Relaxed point defects in TaNb2O7F (Cmmm)

Each is one defect in a periodic cell, named by the atoms that it adds and removes. Nearby atoms may have rearranged, and its site needn't be the most stable one. Unless it was free, the lattice is the bulk crystal's, which may come from another functional.

One F vacancy (F5Nb12O42Ta6, charge +1), loosely relaxed in r2SCAN:
65
Lattice="3.227 5.359 -7.6824 -3.227 5.359 7.6824 6.4539 0 7.6824" pbc="T T T"
O 3.2 5.358 -5.759
O 1.988 3.793 -3.805
Ta 3.219 5.359 -3.845
F 6.444 5.359 -3.774
O 2.003 6.933 -3.799
O 3.222 5.363 -1.916
O 1.297 1.518 -0.006
Nb 3.233 2.219 -0.007
O 1.973 3.827 -0.003
O 4.473 3.819 -0.019
Ta 3.229 5.361 -0.002
F 6.492 5.357 -0.04
O 1.982 6.898 0.008
O 4.485 6.894 -0.009
Nb 3.222 8.497 0.017
O 1.287 9.198 -0.011
O 3.219 1.793 1.863
O 0.001 3.355 1.936
O 6.462 3.376 1.903
O 3.243 5.356 1.905
O 6.467 7.339 1.9
O -0.001 7.369 1.933
O 3.216 8.929 1.867
O 5.227 1.558 3.821
Nb 3.23 2.11 3.815
O 1.996 3.8 3.807
O 4.452 3.784 3.785
F 0.009 5.358 3.758
Ta 3.236 5.359 3.841
F 6.453 5.359 3.83
O 2.01 6.925 3.802
O 4.467 6.926 3.792
Nb 6.458 7.482 3.837
Nb 3.223 8.608 3.843
O 5.214 9.166 3.813
O 1.23 1.564 3.863
Nb -0.003 3.25 3.884
Nb 6.449 3.236 3.867
Nb 0.005 7.468 3.857
O 1.216 9.148 3.871
O 3.228 2.007 5.735
O 3.271 5.359 5.748
O 3.232 8.707 5.739
O 6.442 3.383 5.77
O 0.01 3.568 5.805
O 0.011 7.146 5.804
O 6.448 7.34 5.768
O 5.247 1.568 7.677
Nb 3.256 2.117 7.669
Nb 6.426 3.243 7.715
O 1.931 3.846 7.674
O 4.437 3.79 7.677
Ta -3.197 5.36 7.674
Ta 3.199 5.36 7.685
F 6.419 5.361 7.71
O 1.943 6.878 7.677
O 4.451 6.918 7.68
Nb 6.435 7.481 7.686
Nb 3.248 8.595 7.697
O 5.233 9.16 7.676
O 3.265 5.36 9.594
O 4.456 3.799 11.531
Ta 3.228 5.359 11.52
O 4.468 6.912 11.54
O 3.197 5.357 13.441

One O vacancy (F6Nb12O41Ta6, charge +2), loosely relaxed in r2SCAN:
65
Lattice="3.227 5.359 -7.6824 -3.227 5.359 7.6824 6.4539 0 7.6824" pbc="T T T"
O 2.017 6.857 -4.052
O 2 3.862 -4.023
Ta 3.21 5.359 -3.614
O 3.151 5.354 -1.858
Nb 3.241 2.116 -0.008
Nb -0.007 3.234 0.03
O 1.982 3.795 0.034
O 4.435 3.822 -0.001
F 6.442 5.361 0.033
O 1.994 6.939 0.022
O 4.449 6.896 -0.013
Nb -0.001 7.489 0.018
Nb 3.233 8.613 0.003
Ta 3.195 5.365 0.147
O 1.229 1.5 0.179
O 1.21 9.223 0.209
O 3.293 1.975 1.917
O 6.39 3.386 1.923
O 0.003 3.529 1.922
O 0.004 7.191 1.917
O 6.379 7.347 1.923
O 3.305 8.736 1.916
O 3.187 5.373 1.977
O 1.224 1.493 3.713
O 1.206 9.225 3.666
O 5.248 1.54 3.842
Nb 3.247 2.099 3.831
Nb 0.002 3.23 3.82
Nb 6.441 3.246 3.846
Nb 0.009 7.487 3.808
Nb 6.448 7.467 3.835
Nb 3.239 8.623 3.843
O 1.992 3.774 3.88
O 4.451 3.8 3.868
Ta 3.211 5.361 3.89
O 4.461 6.918 3.881
O 2.002 6.955 3.888
O 5.234 9.184 3.854
F 0.016 5.36 3.953
F 6.444 5.36 3.951
O -0.081 3.283 5.744
O -0.07 7.443 5.743
O 3.247 1.901 5.761
O 6.525 3.278 5.779
O 3.237 5.362 5.761
O 6.535 7.439 5.778
O 3.213 8.821 5.761
O 1.994 3.804 7.634
O 4.454 3.766 7.639
F 0.009 5.361 7.572
Ta 3.245 5.359 7.632
F 6.437 5.361 7.567
O 2.005 6.921 7.65
O 4.463 6.948 7.647
Nb 3.217 2.097 7.677
Nb 3.208 8.622 7.69
O 5.232 9.228 7.812
O 5.25 1.496 7.856
O 3.262 5.348 9.546
Ta 3.26 5.355 11.375
O 4.462 3.782 11.498
F 0.014 5.36 11.493
O 4.473 6.926 11.486
O 3.304 5.367 13.38
Ta 3.245 5.363 15.136

One Ta vacancy (F6Nb12O42Ta5, charge -5), loosely relaxed in r2SCAN:
65
Lattice="3.227 5.359 -7.6824 -3.227 5.359 7.6824 6.4539 0 7.6824" pbc="T T T"
O 3.205 5.366 -5.827
Ta 3.229 5.361 -4.096
O 1.984 3.8 -3.858
O 1.998 6.927 -3.845
O 3.298 5.359 -1.952
Ta 3.342 5.358 -0.105
O 1.267 1.656 0.004
Nb 3.125 2.147 0.004
O 4.471 3.784 0.035
O 1.999 3.879 0.027
F 0.002 5.359 0
F 6.455 5.357 0.011
O 2.01 6.845 0.035
O 4.486 6.927 0.02
Nb 0.009 7.551 0.001
Nb 3.119 8.57 0.002
O 1.258 9.068 0.003
O 3.303 1.963 1.94
O 6.408 3.347 1.936
O -0.026 3.456 1.938
O 3.299 5.361 1.94
O -0.025 7.264 1.937
O 6.411 7.371 1.936
O 3.297 8.759 1.937
F 3.227 0.002 3.841
O 1.246 1.569 3.781
Nb 3.23 2.134 3.84
Nb -0.009 3.226 3.832
Nb 6.453 3.226 3.844
O 1.983 3.805 3.798
Ta 3.227 5.361 3.84
F 6.455 5.36 3.757
O 1.996 6.923 3.794
Nb 0 7.496 3.835
Nb 6.462 7.495 3.848
Nb 3.224 8.587 3.84
O 1.232 9.148 3.784
O 5.222 1.573 3.892
O 4.458 3.798 3.883
F -0.001 5.361 3.92
O 4.47 6.917 3.88
O 5.208 9.152 3.899
O 3.159 1.964 5.742
O 0.046 3.352 5.744
O 6.478 3.457 5.742
O 3.158 5.36 5.739
O 6.478 7.261 5.742
O 0.049 7.374 5.743
O 3.149 8.756 5.74
O 4.447 3.875 7.642
O 1.985 6.933 7.645
O 5.198 1.651 7.678
Nb 3.34 2.15 7.677
Nb 6.45 3.169 7.678
O 1.97 3.795 7.66
F 0 5.364 7.668
O 4.457 6.841 7.654
Nb 3.334 8.573 7.675
O 5.189 9.065 7.671
Ta 3.117 5.361 7.786
O 3.161 5.359 9.632
O 4.456 3.795 11.529
O 4.47 6.921 11.54
Ta 3.224 5.361 11.776
O 3.245 5.357 13.509

One Nb vacancy (F6Nb11O42Ta6, charge -5), loosely relaxed in r2SCAN:
65
Lattice="3.227 5.359 -7.6824 -3.227 5.359 7.6824 6.4539 0 7.6824" pbc="T T T"
O 3.193 5.296 -5.744
Ta 3.226 5.377 -3.855
O 1.982 6.91 -3.895
O 1.995 3.81 -3.782
O 3.187 5.423 -1.935
O 4.481 3.826 -0.051
Nb 3.228 8.604 -0.093
O 1.405 1.353 0
Nb 3.202 2.134 -0.003
O 2.065 3.759 -0.002
Ta 3.133 5.305 -0.009
F 6.358 5.327 -0.044
F 0.016 5.555 0.013
O 2.013 6.931 0.03
O 4.46 6.911 -0.018
Nb 0.004 7.517 -0.007
O 1.219 9.163 0.017
O 3.311 1.977 1.943
O 0.011 3.331 1.866
O 6.462 3.398 1.926
O 3.26 5.365 1.93
O 6.38 7.267 1.935
O -0.017 7.428 1.956
O 3.203 8.743 1.951
Nb -0.004 3.248 3.593
F 3.234 0.01 3.843
O 1.257 1.532 3.772
Nb 3.232 2.141 3.841
O 1.993 3.814 3.817
F 0.007 5.371 3.766
Ta 3.226 5.372 3.842
O 1.991 6.912 3.802
Nb -0.002 7.498 3.848
Nb 6.467 7.499 3.826
Nb 3.223 8.6 3.841
O 5.222 9.17 3.794
O 5.211 1.549 3.912
O 4.451 3.817 3.865
F 6.46 5.37 3.913
O 4.479 6.896 3.88
O 1.223 9.177 3.895
Nb 6.452 3.249 4.091
O 3.149 1.978 5.735
O 0.08 7.275 5.747
O 6.479 7.415 5.728
O 3.256 8.733 5.732
O 6.438 3.334 5.818
O -0.014 3.402 5.757
O 3.167 5.369 5.755
Ta 6.452 0.155 7.683
O 5.063 1.376 7.671
Nb 3.258 2.13 7.681
O 1.972 3.807 7.727
O 4.382 3.769 7.69
F 0.117 5.324 7.725
Ta 3.306 5.306 7.692
O 2.001 6.926 7.695
O 4.457 6.916 7.67
O 5.221 9.165 7.665
Nb 3.215 8.603 7.777
O 3.219 5.42 9.618
O 4.448 3.812 11.462
Ta 3.221 5.379 11.538
O 4.486 6.893 11.577
O 3.233 5.292 13.425

One interstitial F atom (F7Nb12O42Ta6, charge -1), loosely relaxed in r2SCAN:
67
Lattice="3.227 5.359 -7.6824 -3.227 5.359 7.6824 6.4539 0 7.6824" pbc="T T T"
Ta 3.21 5.356 -7.435
O 3.2 5.353 -5.603
O 2.026 3.778 -3.871
O 2.038 6.939 -3.907
F 6.464 5.357 -3.824
Ta 3.246 5.358 -3.488
F 4.592 5.327 -1.913
O 2.285 5.388 -1.845
Nb 3.25 2.095 -0.062
Nb 0.047 3.23 -0.09
Ta 3.27 5.357 -0.115
Nb 0.058 7.484 -0.073
Nb 3.241 8.62 -0.082
O 1.249 1.518 0.036
O 4.458 3.765 0.025
F 0.065 5.357 -0.035
F 6.473 5.357 0.021
O 4.469 6.941 -0.007
O 1.238 9.192 0.026
O 2.032 3.734 0.072
O 2.043 6.987 0.1
O 3.202 5.358 1.817
O 3.263 1.864 1.91
O 6.487 3.358 1.893
O -0.036 3.45 1.888
O -0.048 7.272 1.892
O 6.469 7.357 1.893
O 3.274 8.848 1.907
Nb 0.002 3.24 3.734
Nb 6.483 3.234 3.747
Nb 3.229 8.599 3.741
O 1.221 1.569 3.844
O 5.243 1.561 3.827
Nb 3.238 2.114 3.76
O 2.007 3.79 3.77
O 4.474 3.796 3.769
Ta 3.247 5.357 3.806
F 6.484 5.356 3.8
O 2.019 6.929 3.762
O 4.487 6.911 3.775
Nb 0.012 7.472 3.752
Nb 6.492 7.479 3.764
O 1.209 9.141 3.821
O 5.23 9.156 3.842
F 0.028 5.357 3.868
O 3.282 1.98 5.736
O 0.004 3.374 5.741
O 6.471 3.374 5.739
O 3.221 5.356 5.702
O 0.014 7.339 5.745
O 6.479 7.34 5.74
O 3.275 8.731 5.736
Nb 3.254 2.131 7.602
O 4.488 3.803 7.625
F 0.031 5.357 7.621
O 2.033 6.91 7.645
O 4.501 6.902 7.624
Nb 3.246 8.583 7.584
O 5.247 1.566 7.713
O 2.018 3.808 7.652
Ta 3.273 5.356 7.741
O 5.234 9.152 7.716
O 3.253 5.356 9.609
O 4.462 3.808 11.532
O 4.474 6.899 11.539
Ta 3.22 5.356 11.674
O 3.203 5.359 13.518

One interstitial O atom (F6Nb12O43Ta6, charge -1, atomic moments summing to 0.9 μB), loosely relaxed in r2SCAN:
67
Lattice="3.227 5.359 -7.6824 -3.227 5.359 7.6824 6.4539 0 7.6824" pbc="T T T"
Ta 3.246 5.354 -7.507
O 3.263 5.352 -5.648
O 2.05 3.771 -3.86
O 2.063 6.944 -3.892
Ta 3.265 5.355 -3.554
O 4.422 5.338 -1.915
O 2.098 5.374 -1.925
Ta 3.256 5.356 -0.286
O 1.263 1.544 0.032
Nb 3.263 2.101 0.021
Nb 0.034 3.23 0.004
O 2.049 3.768 0.008
F 0.041 5.356 -0.02
F 6.471 5.356 0.023
O 2.062 6.949 0.032
O 4.469 6.941 0.023
Nb 0.042 7.482 0.006
Nb 3.259 8.611 0.016
O 1.254 9.161 0.027
O 4.456 3.766 0.053
O 3.256 5.359 1.806
O 3.251 1.903 1.935
O 0.041 3.447 1.908
O 6.5 3.386 1.921
O 0.027 7.271 1.908
O 6.473 7.324 1.922
O 3.264 8.805 1.935
Ta 3.272 5.358 3.666
O 1.244 1.585 3.832
O 5.254 1.568 3.843
Nb 3.259 2.123 3.849
Nb 6.492 3.235 3.845
Nb 0.029 3.25 3.833
O 2.029 3.809 3.808
O 4.492 3.797 3.803
F 6.5 5.356 3.818
O 2.038 6.909 3.812
O 4.503 6.91 3.81
Nb 0.033 7.46 3.838
Nb 6.5 7.479 3.847
Nb 3.251 8.589 3.846
O 1.23 9.122 3.81
F 0.031 5.356 3.868
O 5.242 9.151 3.857
O 3.268 5.353 5.723
O 3.271 1.982 5.766
O 0.029 3.376 5.761
O 6.471 3.373 5.759
O 0.039 7.335 5.764
O 6.486 7.336 5.758
O 3.258 8.732 5.766
Ta 3.278 5.357 7.627
O 5.253 1.555 7.72
Nb 3.254 2.119 7.691
O 2.024 3.805 7.679
O 4.492 3.785 7.682
F 0.032 5.356 7.651
O 2.036 6.914 7.686
O 4.505 6.92 7.667
Nb 3.246 8.591 7.688
O 5.243 9.162 7.714
O 3.26 5.356 9.603
O 4.483 3.796 11.521
F 0.025 5.356 11.548
O 4.495 6.908 11.528
Ta 3.243 5.355 11.579
O 3.253 5.359 13.482

One interstitial Ta atom (F6Nb12O42Ta7, charge +5), loosely relaxed in r2SCAN:
67
Lattice="3.227 5.359 -7.6824 -3.227 5.359 7.6824 6.4539 0 7.6824" pbc="T T T"
O 3.164 5.36 -5.853
Ta 3.038 5.355 -4.049
O 2.011 3.725 -3.876
O 2.014 6.979 -3.854
Ta 5.2 5.329 -1.925
O 3.258 5.368 -1.928
O 4.528 4.016 -0.238
O 4.518 6.722 -0.191
O 1.275 1.492 -0.109
Nb 3.267 2.082 -0.091
F 6.535 5.357 -0.096
Nb 3.267 8.607 -0.098
O 1.264 9.201 -0.094
Nb 0.018 3.224 0.009
O 2.042 3.711 0.005
O 2.043 6.989 -0.012
Nb 0.024 7.474 0.01
F 0.15 5.354 0.108
Ta 3.036 5.353 0.214
O 3.203 1.982 1.926
O 0.101 3.298 1.923
O 6.396 3.503 1.92
O 6.412 7.217 1.912
O 0.116 7.432 1.927
O 3.192 8.752 1.917
O 3.169 5.348 2.017
Nb 3.287 2.174 3.738
Nb 3.282 8.541 3.724
O 5.246 1.644 3.839
Nb 0.004 3.246 3.813
O 1.992 3.737 3.844
F 0.052 5.356 3.764
O 2 6.99 3.826
Nb -0.002 7.442 3.813
O 5.233 9.071 3.831
Nb 6.439 3.249 3.913
F 6.564 5.356 3.85
Nb 6.447 7.457 3.907
O 1.284 1.381 4.013
O 4.447 3.869 3.991
Ta 3.153 5.359 4.017
O 4.459 6.838 3.961
O 1.296 9.364 4.062
O 0.051 3.441 5.747
O 0.078 7.29 5.749
O 3.107 1.606 5.766
O 6.538 3.444 5.769
O 6.517 7.281 5.768
O 3.139 9.083 5.767
O 2.862 5.38 5.853
O 5.262 1.612 7.675
O 2.015 3.692 7.723
O 4.479 3.868 7.682
F 0.105 5.355 7.707
Ta 3.184 5.354 7.748
O 4.49 6.838 7.71
O 2.02 7.031 7.742
O 5.25 9.1 7.688
Nb 3.307 2.146 7.792
Nb 3.303 8.562 7.803
O 2.915 5.358 9.613
O 4.469 3.839 11.498
Ta 3.223 5.347 11.488
O 4.478 6.856 11.513
F 0.07 5.359 11.598
O 2.931 5.348 13.38
Ta 3.268 5.345 15.216

One interstitial Nb atom (F6Nb13O42Ta6, charge +5), loosely relaxed in r2SCAN:
67
Lattice="3.227 5.359 -7.6824 -3.227 5.359 7.6824 6.4539 0 7.6824" pbc="T T T"
O 3.035 5.345 -5.897
Ta 3.049 5.342 -4.093
O 2.03 3.703 -3.861
O 2.024 6.954 -3.807
Nb 5.215 5.258 -1.943
O 3.289 5.352 -1.95
O 4.544 4.01 -0.221
O 1.279 1.456 -0.104
Nb 3.259 2.048 -0.114
F 6.563 5.33 -0.114
O 4.501 6.729 -0.106
O 2.037 6.951 -0.088
Nb 3.273 8.567 -0.116
O 1.27 9.18 -0.092
Nb 0.021 3.198 0
O 2.047 3.688 -0.041
Nb 0.023 7.435 -0.012
F 0.148 5.334 0.118
Ta 3.046 5.332 0.209
O 3.251 2.006 1.907
O 0.109 3.282 1.905
O 6.421 3.478 1.918
O 6.463 7.194 1.893
O 0.166 7.471 1.909
O 3.194 8.743 1.885
O 3.062 5.314 2.012
Nb 3.301 2.155 3.719
F 0.071 5.341 3.744
Nb 3.297 8.52 3.69
Nb 0.027 3.214 3.8
F 6.577 5.336 3.825
O 2.013 6.982 3.832
Nb 0.001 7.41 3.785
O 5.243 9.04 3.824
O 1.275 1.385 3.886
O 5.259 1.633 3.872
Nb 6.455 3.233 3.916
O 2.006 3.714 3.877
O 4.459 3.859 3.948
O 4.473 6.808 3.881
Nb 6.464 7.431 3.883
Ta 3.163 5.345 4.005
O 1.319 9.373 4.005
O 3.051 1.589 5.749
O 0.036 3.434 5.728
O 0.109 7.334 5.727
O 6.481 7.26 5.749
O 3.142 9.002 5.742
O 6.533 3.462 5.761
O 2.916 5.377 5.846
O 5.265 1.602 7.589
O 5.251 9.058 7.628
O 2.023 3.673 7.68
O 4.48 3.851 7.705
F 0.117 5.339 7.674
Ta 3.176 5.334 7.747
O 2.026 7.014 7.711
Nb 3.31 2.123 7.774
O 4.496 6.803 7.763
Nb 3.308 8.539 7.808
O 2.84 5.345 9.605
O 4.478 3.817 11.44
Ta 3.227 5.319 11.46
O 4.488 6.829 11.475
F 0.109 5.343 11.57
O 2.959 5.309 13.351
Ta 3.265 5.307 15.187

F in place of one Ta atom (F7Nb12O42Ta5, charge +4), loosely relaxed in r2SCAN:
66
Lattice="3.227 5.359 -7.6824 -3.227 5.359 7.6824 6.4539 0 7.6824" pbc="T T T"
O 1.942 3.823 -4.005
O 1.965 6.871 -4.049
F 6.432 5.351 -3.813
Ta 3.064 5.349 -3.498
O 2.68 5.351 -1.75
F 0.175 5.391 -0.063
Nb 3.414 2.174 -0.038
O 4.421 3.95 0.028
O 4.443 6.749 0.038
Nb 3.432 8.549 -0.042
O 1.327 9.598 -0.015
O 1.964 3.564 0.114
F 6.616 5.369 0.1
O 1.995 7.136 0.112
Ta 3.082 5.369 0.182
O 1.369 0.997 0.617
O 0.839 10.561 0.74
O 3.194 1.887 1.937
O 0.06 3.462 1.944
O 0.086 7.329 1.942
O 3.146 8.815 1.928
O 6.334 3.386 1.955
O 2.764 5.353 2.02
O 6.35 7.363 1.956
Nb 3.165 2.056 3.834
Nb -0.054 3.22 3.784
Nb 6.38 3.243 3.807
Nb 6.387 7.431 3.797
Nb -0.047 7.475 3.795
Nb 3.157 8.639 3.804
O 1.152 1.436 3.903
O 5.197 1.54 3.907
O 1.945 3.685 3.867
O 4.387 3.832 3.927
Ta 3.126 5.344 3.901
F 0.021 5.358 3.908
O 4.397 6.858 3.925
O 1.953 7.013 3.882
O 5.178 9.156 3.906
O 1.132 9.256 3.895
F 6.422 5.358 4.056
O 2.649 5.353 5.74
O 3.229 1.906 5.801
O 6.641 3.187 5.784
O -0.061 3.346 5.802
O -0.113 7.319 5.819
O 6.656 7.594 5.788
O 3.206 8.822 5.79
O 4.468 3.985 7.489
O 4.471 6.768 7.489
Nb 6.331 3.325 7.63
Ta 3.047 5.372 7.581
Nb 6.36 7.445 7.617
Nb 3.394 8.689 7.646
Nb 3.431 2.038 7.656
O 2.131 3.594 7.744
F 0.509 5.353 7.688
O 2.12 7.123 7.738
O 5.35 1.728 7.894
O 5.294 9.02 7.931
O 3.071 5.364 9.524
Ta 3.162 5.329 11.342
O 4.421 3.807 11.444
O 4.434 6.886 11.406
O 3.763 5.557 13.416
F 2.461 5.317 13.895

F in place of one Ta atom (F7Nb12O42Ta5, charge -2, atomic moments summing to 1.8 μB), loosely relaxed in r2SCAN:
66
Lattice="3.227 5.359 -7.6824 -3.227 5.359 7.6824 6.4539 0 7.6824" pbc="T T T"
O 2.758 5.116 -5.899
Ta 3.167 5.324 -4.16
F 6.409 5.344 -3.852
O 1.979 6.911 -3.879
O 1.968 3.742 -3.769
O 3.305 5.352 -2.103
Ta 3.33 5.382 -0.256
O 1.996 3.896 -0.058
O 4.453 3.806 -0.006
O 2.023 6.838 -0.025
O 4.482 6.936 -0.022
Nb 3.084 2.143 0.095
Nb -0.009 3.24 0.116
F 6.472 5.349 0.058
Nb 0.066 7.508 0.14
Nb 3.155 8.597 0.082
O 1.223 1.678 0.226
O 1.253 9.05 0.159
O 3.281 5.355 1.822
O 3.432 1.976 1.957
O 6.339 3.303 2
O -0.028 3.627 1.971
O -0.011 7.114 1.99
O 6.359 7.427 1.956
O 3.383 8.717 1.96
O 1.203 1.524 3.564
Ta 3.245 5.323 3.641
O 1.206 9.13 3.685
O 1.982 3.785 3.804
O 2.003 6.89 3.839
Nb 3.194 2.089 3.9
Nb -0.019 3.213 3.884
O 4.444 3.756 3.859
F 6.448 5.351 3.854
O 4.459 6.908 3.851
Nb -0.003 7.445 3.925
Nb 6.441 7.46 3.933
Nb 3.185 8.572 3.917
Nb 6.446 3.198 3.966
O 5.206 9.201 3.974
O 5.231 1.478 4.078
F -0.009 5.338 4.057
O 3.246 5.361 5.637
O 0.008 3.28 5.749
O 3.101 1.968 5.756
O 6.418 3.411 5.8
O 0.029 7.373 5.793
O 6.46 7.435 5.789
O 3.222 8.771 5.777
Ta 3.158 5.413 7.462
O 1.97 3.868 7.606
F 6.44 5.399 7.568
O 1.98 6.943 7.641
O 4.449 6.956 7.627
O 5.17 1.724 7.694
O 4.435 3.933 7.748
F -0.053 5.361 7.666
Nb 3.309 2.205 7.761
Nb 3.213 8.617 7.801
O 5.209 9.083 8.009
O 3.122 5.419 9.524
Ta 3.172 5.333 11.298
O 4.435 3.804 11.477
O 4.448 6.862 11.527
O 3.93 5.308 13.403
F 2.788 5.299 14.183

F in place of one Ta atom (F7Nb12O42Ta5, charge -4), loosely relaxed in r2SCAN:
66
Lattice="3.227 5.359 -7.6824 -3.227 5.359 7.6824 6.4539 0 7.6824" pbc="T T T"
O 2.992 5.365 -5.849
Ta 3.201 5.369 -4.136
O 1.966 3.816 -3.776
F 6.397 5.356 -3.8
O 1.979 6.92 -3.757
O 3.436 5.366 -2.007
Ta 3.355 5.353 -0.19
O 1.998 3.881 -0.066
O 2.011 6.821 -0.056
F 6.458 5.35 0.015
O 1.24 9.043 0.048
Nb 3.116 2.137 0.052
Nb -0.001 3.175 0.066
O 4.453 3.768 0.059
O 4.478 6.92 0.075
Nb 0.007 7.508 0.06
Nb 3.109 8.559 0.056
O 1.258 1.671 0.245
O 3.23 5.354 1.903
O 3.382 1.975 1.983
O 6.336 3.381 1.973
O -0.065 3.497 1.975
O 0.084 7.219 1.963
O 6.443 7.341 1.968
O 3.275 8.72 1.967
O 1.215 1.586 3.683
Ta 3.206 5.35 3.732
O 1.196 9.133 3.721
O 1.952 3.824 3.831
F 6.43 5.356 3.809
Nb 3.185 2.132 3.88
Nb -0.049 3.234 3.886
Nb 6.44 3.239 3.907
O 4.428 3.789 3.887
O 1.97 6.892 3.897
O 4.438 6.909 3.859
Nb -0.043 7.494 3.865
Nb 6.429 7.471 3.899
Nb 3.17 8.578 3.899
O 5.17 9.167 3.907
F -0.067 5.361 3.953
O 5.201 1.528 4.06
O 3.229 5.339 5.741
O 3.069 2.008 5.774
O 0.06 3.351 5.772
O 6.44 3.444 5.775
O 6.397 7.271 5.774
O -0.018 7.359 5.773
O 3.139 8.724 5.778
O 5.2 1.659 7.538
Ta 3.122 5.343 7.605
Nb 3.342 2.132 7.725
O 1.961 3.803 7.708
F 6.448 5.346 7.677
F -0.034 5.357 7.696
O 1.976 6.901 7.683
O 5.166 9.021 7.726
O 4.434 3.867 7.79
O 4.449 6.813 7.765
Nb 3.317 8.553 7.76
O 3.143 5.38 9.657
O 4.447 6.972 11.31
Ta 3.172 5.358 11.491
O 4.395 3.78 11.58
O 4.02 5.839 13.255
F 2.906 4.986 13.728

F in place of one Ta atom (F7Nb12O42Ta5, charge +3, atomic moments summing to 0.9 μB), loosely relaxed in r2SCAN:
66
Lattice="3.227 5.359 -7.6824 -3.227 5.359 7.6824 6.4539 0 7.6824" pbc="T T T"
O 1.969 6.88 -4.064
O 1.954 3.826 -4.042
F 6.431 5.354 -3.802
Ta 3.061 5.353 -3.52
O 2.69 5.351 -1.778
F 0.168 5.381 -0.072
Nb 3.408 8.524 -0.051
Nb 3.406 2.182 -0.047
O 4.409 3.953 -0.007
O 4.427 6.74 0.015
O 1.341 9.603 0.035
O 1.958 3.569 0.12
F 6.612 5.366 0.117
O 1.982 7.123 0.107
Ta 3.048 5.359 0.175
O 1.383 1.024 0.635
O 0.862 10.577 0.787
O 3.221 1.881 1.941
O 0.024 3.49 1.948
O 0.06 7.268 1.95
O 3.167 8.823 1.933
O 6.298 3.398 1.958
O 2.824 5.359 2.021
O 6.338 7.347 1.96
Nb 3.171 2.068 3.834
Nb -0.037 3.228 3.767
Nb 6.391 3.247 3.791
Nb 6.398 7.445 3.806
Nb -0.023 7.476 3.783
Nb 3.159 8.637 3.797
O 1.154 1.439 3.877
O 5.204 1.534 3.912
O 1.956 3.686 3.864
Ta 3.135 5.347 3.902
F 0.027 5.358 3.929
O 4.406 6.863 3.937
O 1.964 7.019 3.896
O 5.184 9.167 3.893
O 1.137 9.258 3.88
O 4.394 3.832 3.952
F 6.435 5.359 4.055
O 2.665 5.347 5.74
O 3.22 1.888 5.805
O 6.626 3.189 5.785
O -0.069 3.355 5.801
O -0.142 7.314 5.819
O 6.629 7.569 5.793
O 3.233 8.838 5.794
O 4.45 3.976 7.489
O 4.458 6.761 7.494
Nb 6.319 3.319 7.629
Ta 3.014 5.363 7.564
Nb 6.339 7.444 7.635
Nb 3.394 8.685 7.64
Nb 3.416 2.038 7.659
F 0.524 5.358 7.669
O 2.115 7.129 7.745
O 2.114 3.587 7.764
O 5.339 1.72 7.889
O 5.291 9.016 7.939
O 3.097 5.364 9.515
Ta 3.169 5.331 11.314
O 4.432 6.887 11.429
O 4.419 3.815 11.483
O 3.793 5.561 13.445
F 2.478 5.326 13.862

F in place of one Ta atom (F7Nb12O42Ta5, charge -1, atomic moments summing to 2.7 μB), loosely relaxed in r2SCAN:
66
Lattice="3.227 5.359 -7.6824 -3.227 5.359 7.6824 6.4539 0 7.6824" pbc="T T T"
O 2.659 5.348 -5.984
Ta 3.152 5.352 -4.115
O 1.973 3.759 -3.922
O 1.985 6.954 -3.934
O 3.181 5.357 -2.123
Ta 3.304 5.36 -0.242
O 4.452 3.793 -0.074
O 4.466 6.917 -0.078
O 1.999 3.891 0.029
O 2.012 6.829 0.019
Nb 3.11 2.121 0.09
F 6.473 5.355 0.072
Nb 3.118 8.595 0.091
O 1.229 1.664 0.164
Nb 0.027 3.232 0.154
Nb 0.046 7.493 0.153
O 1.225 9.053 0.181
O 3.366 5.36 1.818
O 3.403 2.002 1.947
O 3.4 8.705 1.944
O 6.285 3.29 1.985
O -0.044 3.681 1.983
O -0.034 7.044 1.981
O 6.278 7.436 1.979
O 1.21 1.518 3.609
Ta 3.265 5.351 3.643
O 1.2 9.184 3.609
O 2.006 3.786 3.776
O 2.018 6.926 3.787
Nb 3.214 2.099 3.915
Nb 0.011 3.246 3.901
O 4.456 3.777 3.916
F 6.468 5.355 3.892
O 4.467 6.924 3.913
Nb 0.02 7.461 3.903
Nb 3.208 8.606 3.919
O 5.244 1.486 3.973
Nb 6.445 3.215 3.968
Nb 6.454 7.487 3.965
O 5.228 9.225 3.957
F 0.031 5.355 4.103
O 3.15 5.358 5.632
O 3.191 1.912 5.766
O 0.039 3.264 5.76
O 6.496 3.299 5.807
O 0.043 7.449 5.763
O 6.497 7.415 5.805
O 3.186 8.796 5.766
Ta 3.187 5.361 7.453
F 6.411 5.361 7.531
O 4.446 3.773 7.557
F -0.06 5.358 7.627
O 4.453 6.944 7.566
O 1.983 3.838 7.661
O 1.993 6.886 7.676
Nb 3.232 2.138 7.801
Nb 3.208 8.582 7.805
O 5.187 9.052 8.035
O 5.197 1.66 8.072
O 3.329 5.349 9.492
Ta 3.225 5.352 11.275
F -0.026 5.354 11.47
O 4.457 3.83 11.569
O 4.469 6.872 11.553
O 3.815 5.322 13.448
F 2.62 5.404 14.137
